Relaxed structures: AgAlSe2

In AgAlSe2, a fraction x of the Al atoms was replaced by Ga. Every composition used one cell of 16 atoms with 4 of these sites, and the atoms and the lattice relaxed.

Ag4Al3GaSe8 (P1), relaxed in PBEsol:
16
Lattice="-0.0037 6.939 -0.0059 -0.0031 -0.0071 8.2713 6.7316 -0.0036 -0.0025" pbc="T T T"
Se 1.017 3.051 0.931
Ag 6.727 0.65 1.037
Al 3.425 2.97 1.036
Se 4.134 0.668 1.123
Se 4.133 4.142 3.008
Ag 6.724 4.112 3.083
Al 3.419 6.444 3.094
Se 1.007 6.509 3.178
Se 4.356 0.414 5.103
Ag 3.355 2.813 5.14
Ga 0.053 0.496 5.189
Se 0.768 2.816 5.232
Al 0.055 3.963 7.217
Se 0.774 6.263 7.171
Se 4.38 3.862 7.312
Ag 3.364 6.257 7.251

Ag4Al3GaSe8 (P1), relaxed in r2SCAN:
16
Lattice="-0.0044 6.9576 -0.0081 -0.0043 -0.0096 8.3969 6.7811 -0.0043 -0.0035" pbc="T T T"
Se 1.045 3.077 0.91
Al 3.446 2.984 1.048
Ag 6.779 0.626 1.051
Se 4.14 0.685 1.178
Se 4.141 4.168 3.013
Ag -0.003 4.097 3.135
Al 3.44 6.466 3.14
Se 1.035 6.541 3.256
Se 4.407 0.399 5.141
Ag 3.386 2.85 5.218
Ga 0.05 0.485 5.263
Se 0.752 2.806 5.352
Se 0.755 6.26 7.24
Al 0.049 3.962 7.331
Ag 3.393 6.299 7.354
Se 4.432 3.853 7.461

Ag2AlGaSe4 (Pc), relaxed in PBEsol:
{"group": "Pc", "cell": {"a": 6.734, "b": 6.947, "c": 10.664, "beta": 129.07}, "sites": [["Ag", "2a", 0.6261, 0.1543, 0.6254], ["Ag", "2a", 0.8751, 0.343, 0.3761], ["Al", "2a", 0.1349, 0.1788, 0.1261], ["Ga", "2a", 0.3816, 0.3222, 0.8729], ["Se", "2a", 0.0328, 0.3115, 0.8848], ["Se", "2a", 0.2492, 0.1525, 0.6331], ["Se", "2a", 0.4806, 0.3437, 0.3661], ["Se", "2a", 0.7662, 0.19, 0.1155]]}

Ag2AlGaSe4 (Pc), relaxed in r2SCAN:
{"group": "Pc", "cell": {"a": 6.786, "b": 6.965, "c": 10.79, "beta": 128.85}, "sites": [["Ag", "2a", 0.6266, 0.1579, 0.6252], ["Ag", "2a", 0.8758, 0.3396, 0.3763], ["Al", "2a", 0.1339, 0.1801, 0.1257], ["Ga", "2a", 0.3816, 0.3208, 0.8734], ["Se", "2a", 0.0397, 0.3088, 0.8889], ["Se", "2a", 0.2505, 0.15, 0.6375], ["Se", "2a", 0.4726, 0.3459, 0.3613], ["Se", "2a", 0.7657, 0.1926, 0.1116]]}

Ag4AlGa3Se8 (P1), relaxed in PBEsol:
16
Lattice="0.0045 6.9571 -0.0074 -0.0031 -0.0088 8.2828 6.7369 0.0043 -0.0025" pbc="T T T"
Ag 0.001 0.661 1.015
Se 1.003 3.059 0.954
Se 4.15 0.655 1.087
Ga 3.431 2.975 1.058
Se 4.154 4.14 3.049
Ag 0.004 4.128 3.116
Ga 3.428 6.46 3.08
Se 0.996 6.524 3.158
Se 4.359 0.444 5.096
Ga 0.054 0.488 5.183
Ag 3.362 2.843 5.184
Se 0.773 2.81 5.254
Al 0.062 3.965 7.236
Se 0.782 6.268 7.163
Ag 3.374 6.29 7.22
Se 4.388 3.898 7.337

Ag4AlGa3Se8 (P1), relaxed in r2SCAN:
16
Lattice="0.0052 6.9755 -0.0091 -0.0044 -0.0108 8.4067 6.7898 0.0051 -0.0036" pbc="T T T"
Se 1.031 3.088 0.933
Ag 0.004 0.643 1.031
Se 4.16 0.673 1.139
Ga 3.455 2.994 1.066
Se 4.167 4.167 3.055
Ga 3.453 6.487 3.128
Ag 0.01 4.115 3.164
Se 1.024 6.559 3.237
Se 4.413 0.425 5.143
Ga 0.053 0.479 5.259
Ag 3.39 2.87 5.253
Se 0.757 2.802 5.371
Se 0.765 6.267 7.234
Al 0.058 3.966 7.347
Ag 3.402 6.322 7.329
Se 4.444 3.885 7.473
